Relaxed surfaces of Mo12FeSi3 (Pmmm)

Miller indices refer to the conventional cell with roughly a = 4.9 Å, b = 4.9 Å, c = 9.8 Å. A slab's termination, or an adsorbate's site, needn't be the most stable one. Unless it was free, the lattice is the bulk crystal's, which may come from another functional.

A (001) slab (2 Fe, 24 Mo and 6 Si atoms), relaxed in RPBE with the first 22 atoms held:
32
Lattice="6.9731 0 0 -0.0031 6.9731 0 0 0 23.2109" pbc="T T F"
Si 0 0 6.076
Si 3.485 3.487 6.076
Mo 4.361 0.875 6.232
Mo 6.097 2.612 6.232
Mo 0.873 4.361 6.232
Mo 2.609 6.098 6.232
Mo 1.742 1.743 7.143
Mo 5.227 5.23 7.143
Fe 3.487 0 8.503
Mo 6.108 0.865 8.503
Mo 4.35 2.622 8.503
Fe -0.002 3.487 8.503
Mo 2.62 4.351 8.503
Mo 0.862 6.108 8.503
Mo 1.742 1.743 9.742
Mo 5.227 5.23 9.742
Si 0 0 10.964
Mo 4.362 0.875 10.967
Mo 6.096 2.611 10.967
Si 3.485 3.487 10.964
Mo 0.874 4.362 10.967
Mo 2.608 6.098 10.967
Mo 1.742 1.743 12.199
Mo 5.227 5.23 12.199
Mo 6.091 0.881 13.376
Mo 4.367 2.605 13.376
Mo 2.603 4.368 13.376
Mo 0.879 6.092 13.376
Si 3.487 0 13.523
Si -0.002 3.487 13.523
Mo 1.742 1.743 14.51
Mo 5.227 5.23 14.51

A (001) slab (2 Fe, 24 Mo and 6 Si atoms), relaxed in RPBE with the first 18 atoms held:
32
Lattice="6.9731 0 0 -0.0031 6.9731 0 0 0 23.2109" pbc="T T F"
Mo 1.742 1.743 6.197
Mo 5.227 5.23 6.197
Si 3.487 0 7.187
Si -0.002 3.487 7.187
Mo 6.091 0.881 7.333
Mo 4.367 2.605 7.333
Mo 2.603 4.368 7.333
Mo 0.879 6.092 7.333
Mo 1.742 1.743 8.507
Mo 5.227 5.23 8.507
Si 0 0 9.747
Mo 4.362 0.875 9.744
Mo 6.096 2.611 9.744
Si 3.485 3.487 9.747
Mo 0.874 4.362 9.744
Mo 2.608 6.098 9.744
Mo 1.742 1.743 10.969
Mo 5.227 5.23 10.969
Mo 6.109 0.863 12.142
Mo 4.349 2.623 12.142
Mo 2.621 4.35 12.142
Mo 0.861 6.11 12.142
Fe 3.487 0 12.161
Fe -0.002 3.487 12.161
Mo 1.742 1.743 13.547
Mo 5.227 5.23 13.547
Mo 4.362 0.876 14.43
Mo 6.096 2.611 14.43
Mo 0.874 4.362 14.43
Mo 2.608 6.097 14.43
Si 0 0 14.58
Si 3.485 3.487 14.58

A (001) slab with H added as an adsorbate (2 Fe, 1 H, 24 Mo and 6 Si atoms, net moment 0.5 μB), relaxed in RPBE with the first 18 atoms held:
33
Lattice="6.9731 0 0 -0.0031 6.9731 0 0 0 23.2109" pbc="T T F"
Mo 1.742 1.743 6.197
Mo 5.227 5.23 6.197
Si 3.487 0 7.187
Si -0.002 3.487 7.187
Mo 6.091 0.881 7.333
Mo 4.367 2.605 7.333
Mo 2.603 4.368 7.333
Mo 0.879 6.092 7.333
Mo 1.742 1.743 8.507
Mo 5.227 5.23 8.507
Si 0 0 9.747
Mo 4.362 0.875 9.744
Mo 6.096 2.611 9.744
Si 3.485 3.487 9.747
Mo 0.874 4.362 9.744
Mo 2.608 6.098 9.744
Mo 1.742 1.743 10.969
Mo 5.227 5.23 10.969
Mo 6.109 0.863 12.133
Mo 4.349 2.623 12.133
Mo 2.621 4.35 12.133
Mo 0.861 6.11 12.133
Fe 3.487 0 12.2
Fe -0.002 3.487 12.172
Mo 1.745 1.741 13.54
Mo 5.225 5.232 13.54
Mo 6.081 2.595 14.428
Mo 0.889 4.378 14.428
Mo 4.373 0.886 14.469
Mo 2.598 6.087 14.469
Si 0 0 14.563
Si 3.485 3.487 14.563
H 3.487 0 15.903

A (001) slab with H added as an adsorbate (2 Fe, 1 H, 24 Mo and 6 Si atoms), relaxed in RPBE with the first 22 atoms held:
33
Lattice="6.9731 0 0 -0.0031 6.9731 0 0 0 23.2109" pbc="T T F"
Si 0 0 6.076
Si 3.485 3.487 6.076
Mo 4.361 0.875 6.232
Mo 6.097 2.612 6.232
Mo 0.873 4.361 6.232
Mo 2.609 6.098 6.232
Mo 1.742 1.743 7.143
Mo 5.227 5.23 7.143
Fe 3.487 0 8.503
Mo 6.108 0.865 8.503
Mo 4.35 2.622 8.503
Fe -0.002 3.487 8.503
Mo 2.62 4.351 8.503
Mo 0.862 6.108 8.503
Mo 1.742 1.743 9.742
Mo 5.227 5.23 9.742
Si 0 0 10.964
Mo 4.362 0.875 10.967
Mo 6.096 2.611 10.967
Si 3.485 3.487 10.964
Mo 0.874 4.362 10.967
Mo 2.608 6.098 10.967
Mo 1.746 1.747 12.208
Mo 5.23 5.232 12.2
Mo 6.099 0.882 13.38
Mo 4.388 2.597 13.397
Mo 2.595 4.39 13.397
Mo 0.879 6.099 13.38
Si 3.497 0.012 13.509
Si 0.011 3.497 13.51
Mo 1.628 1.628 14.521
Mo 5.284 5.286 14.513
H 3.827 3.828 14.873

A (001) slab with OH added as an adsorbate (2 Fe, 1 H, 24 Mo, 1 O and 6 Si atoms, net moment 1 μB), relaxed in RPBE with the first 18 atoms held:
34
Lattice="6.9731 0 0 -0.0031 6.9731 0 0 0 23.2109" pbc="T T F"
Mo 1.742 1.743 6.197
Mo 5.227 5.23 6.197
Si 3.487 0 7.187
Si -0.002 3.487 7.187
Mo 6.091 0.881 7.333
Mo 4.367 2.605 7.333
Mo 2.603 4.368 7.333
Mo 0.879 6.092 7.333
Mo 1.742 1.743 8.507
Mo 5.227 5.23 8.507
Si 0 0 9.747
Mo 4.362 0.875 9.744
Mo 6.096 2.611 9.744
Si 3.485 3.487 9.747
Mo 0.874 4.362 9.744
Mo 2.608 6.098 9.744
Mo 1.742 1.743 10.969
Mo 5.227 5.23 10.969
Mo 6.099 0.855 12.136
Mo 4.345 2.618 12.133
Mo 2.63 4.36 12.136
Mo 0.865 6.114 12.133
Fe 3.484 0.002 12.214
Fe 0.001 3.484 12.168
Mo 1.749 1.737 13.532
Mo 5.224 5.233 13.527
Mo 6.09 2.609 14.425
Mo 0.876 4.369 14.425
Mo 4.395 0.899 14.501
Mo 2.585 6.064 14.501
Si 3.486 3.484 14.554
Si -0.001 6.972 14.554
O 3.5 6.956 16.23
H 4.094 6.363 16.719

A (001) slab with O added as an adsorbate (2 Fe, 24 Mo, 1 O and 6 Si atoms), relaxed in RPBE with the first 22 atoms held:
33
Lattice="6.9731 0 0 -0.0031 6.9731 0 0 0 23.2109" pbc="T T F"
Si 0 0 6.076
Si 3.485 3.487 6.076
Mo 4.361 0.875 6.232
Mo 6.097 2.612 6.232
Mo 0.873 4.361 6.232
Mo 2.609 6.098 6.232
Mo 1.742 1.743 7.143
Mo 5.227 5.23 7.143
Fe 3.487 0 8.503
Mo 6.108 0.865 8.503
Mo 4.35 2.622 8.503
Fe -0.002 3.487 8.503
Mo 2.62 4.351 8.503
Mo 0.862 6.108 8.503
Mo 1.742 1.743 9.742
Mo 5.227 5.23 9.742
Si 0 0 10.964
Mo 4.362 0.875 10.967
Mo 6.096 2.611 10.967
Si 3.485 3.487 10.964
Mo 0.874 4.362 10.967
Mo 2.608 6.098 10.967
Mo 1.746 1.746 12.225
Mo 5.224 5.227 12.225
Mo 6.108 0.865 13.383
Mo 4.411 2.561 13.388
Mo 2.559 4.412 13.388
Mo 0.862 6.109 13.383
Si 3.487 0 13.472
Si -0.001 3.487 13.472
Mo 1.894 1.894 14.544
Mo 5.076 5.079 14.544
O 3.485 3.487 15.029

A (001) slab with O added as an adsorbate (2 Fe, 24 Mo, 1 O and 6 Si atoms, net moment 0.9 μB), relaxed in RPBE with the first 18 atoms held:
33
Lattice="6.9731 0 0 -0.0031 6.9731 0 0 0 23.2109" pbc="T T F"
Mo 1.742 1.743 6.197
Mo 5.227 5.23 6.197
Si 3.487 0 7.187
Si -0.002 3.487 7.187
Mo 6.091 0.881 7.333
Mo 4.367 2.605 7.333
Mo 2.603 4.368 7.333
Mo 0.879 6.092 7.333
Mo 1.742 1.743 8.507
Mo 5.227 5.23 8.507
Si 0 0 9.747
Mo 4.362 0.875 9.744
Mo 6.096 2.611 9.744
Si 3.485 3.487 9.747
Mo 0.874 4.362 9.744
Mo 2.608 6.098 9.744
Mo 1.742 1.743 10.969
Mo 5.227 5.23 10.969
Mo 6.102 0.862 12.134
Mo 4.347 2.616 12.134
Mo 2.623 4.357 12.133
Mo 0.868 6.111 12.133
Fe 3.486 0 12.227
Fe -0.002 3.486 12.176
Mo 1.752 1.733 13.511
Mo 5.218 5.239 13.511
Mo 6.105 2.62 14.431
Mo 0.865 4.353 14.431
Si 0 0 14.532
Si 3.485 3.486 14.532
Mo 4.385 0.899 14.574
Mo 2.585 6.074 14.575
O 3.486 -0.001 16.045

A (001) slab with CO added as an adsorbate (1 C, 2 Fe, 24 Mo, 1 O and 6 Si atoms), relaxed in RPBE with the first 22 atoms held:
34
Lattice="6.9731 0 0 -0.0031 6.9731 0 0 0 23.2109" pbc="T T F"
Si 0 0 6.076
Si 3.485 3.487 6.076
Mo 4.361 0.875 6.232
Mo 6.097 2.612 6.232
Mo 0.873 4.361 6.232
Mo 2.609 6.098 6.232
Mo 1.742 1.743 7.143
Mo 5.227 5.23 7.143
Fe 3.487 0 8.503
Mo 6.108 0.865 8.503
Mo 4.35 2.622 8.503
Fe -0.002 3.487 8.503
Mo 2.62 4.351 8.503
Mo 0.862 6.108 8.503
Mo 1.742 1.743 9.742
Mo 5.227 5.23 9.742
Si 0 0 10.964
Mo 4.362 0.875 10.967
Mo 6.096 2.611 10.967
Si 3.485 3.487 10.964
Mo 0.874 4.362 10.967
Mo 2.608 6.098 10.967
Mo 1.751 1.757 12.21
Mo 5.208 5.23 12.22
Mo 4.387 2.572 13.328
Mo 6.112 0.851 13.402
Mo 0.848 6.109 13.357
Si 6.948 3.477 13.492
Mo 2.606 4.34 13.543
Si 3.452 6.967 13.511
Mo 5.358 5.379 14.54
Mo 1.629 1.651 14.586
C 2.832 3.486 15.339
O 2.738 2.919 16.414

A (001) slab with CO added as an adsorbate (1 C, 2 Fe, 24 Mo, 1 O and 6 Si atoms), relaxed in RPBE with the first 22 atoms held:
34
Lattice="6.9731 0 0 -0.0031 6.9731 0 0 0 23.2109" pbc="T T F"
Si 0 0 6.076
Si 3.485 3.487 6.076
Mo 4.361 0.875 6.232
Mo 6.097 2.612 6.232
Mo 0.873 4.361 6.232
Mo 2.609 6.098 6.232
Mo 1.742 1.743 7.143
Mo 5.227 5.23 7.143
Fe 3.487 0 8.503
Mo 6.108 0.865 8.503
Mo 4.35 2.622 8.503
Fe -0.002 3.487 8.503
Mo 2.62 4.351 8.503
Mo 0.862 6.108 8.503
Mo 1.742 1.743 9.742
Mo 5.227 5.23 9.742
Si 0 0 10.964
Mo 4.362 0.875 10.967
Mo 6.096 2.611 10.967
Si 3.485 3.487 10.964
Mo 0.874 4.362 10.967
Mo 2.608 6.098 10.967
Mo 1.763 1.764 12.21
Mo 5.217 5.219 12.265
Mo 6.137 0.875 13.366
Mo 4.384 2.565 13.363
Mo 2.563 4.385 13.363
Mo 0.873 6.137 13.366
Si 3.48 0.005 13.488
Si 0.003 3.48 13.488
Mo 1.859 1.86 14.642
Mo 4.944 4.946 14.622
C 3.452 3.453 15.17
O 2.879 2.88 16.193

A (001) slab with CO added as an adsorbate (1 C, 2 Fe, 24 Mo, 1 O and 6 Si atoms, net moment 0.3 μB), relaxed in RPBE with the first 18 atoms held:
34
Lattice="6.9731 0 0 -0.0031 6.9731 0 0 0 23.2109" pbc="T T F"
Mo 1.742 1.743 6.197
Mo 5.227 5.23 6.197
Si 3.487 0 7.187
Si -0.002 3.487 7.187
Mo 6.091 0.881 7.333
Mo 4.367 2.605 7.333
Mo 2.603 4.368 7.333
Mo 0.879 6.092 7.333
Mo 1.742 1.743 8.507
Mo 5.227 5.23 8.507
Si 0 0 9.747
Mo 4.362 0.875 9.744
Mo 6.096 2.611 9.744
Si 3.485 3.487 9.747
Mo 0.874 4.362 9.744
Mo 2.608 6.098 9.744
Mo 1.742 1.743 10.969
Mo 5.227 5.23 10.969
Mo 6.116 0.871 12.14
Mo 4.356 2.63 12.14
Mo 2.619 4.35 12.134
Mo 0.861 6.108 12.134
Fe 3.491 0.004 12.159
Fe 0 3.488 12.176
Mo 1.743 1.73 13.537
Mo 5.214 5.23 13.537
Mo 4.358 0.872 14.441
Mo 6.075 2.589 14.436
Mo 2.627 6.116 14.44
Mo 0.889 4.378 14.509
Si 3.476 3.482 14.56
Si 6.966 6.964 14.56
C 0.369 3.857 16.422
O 0.131 3.619 17.541
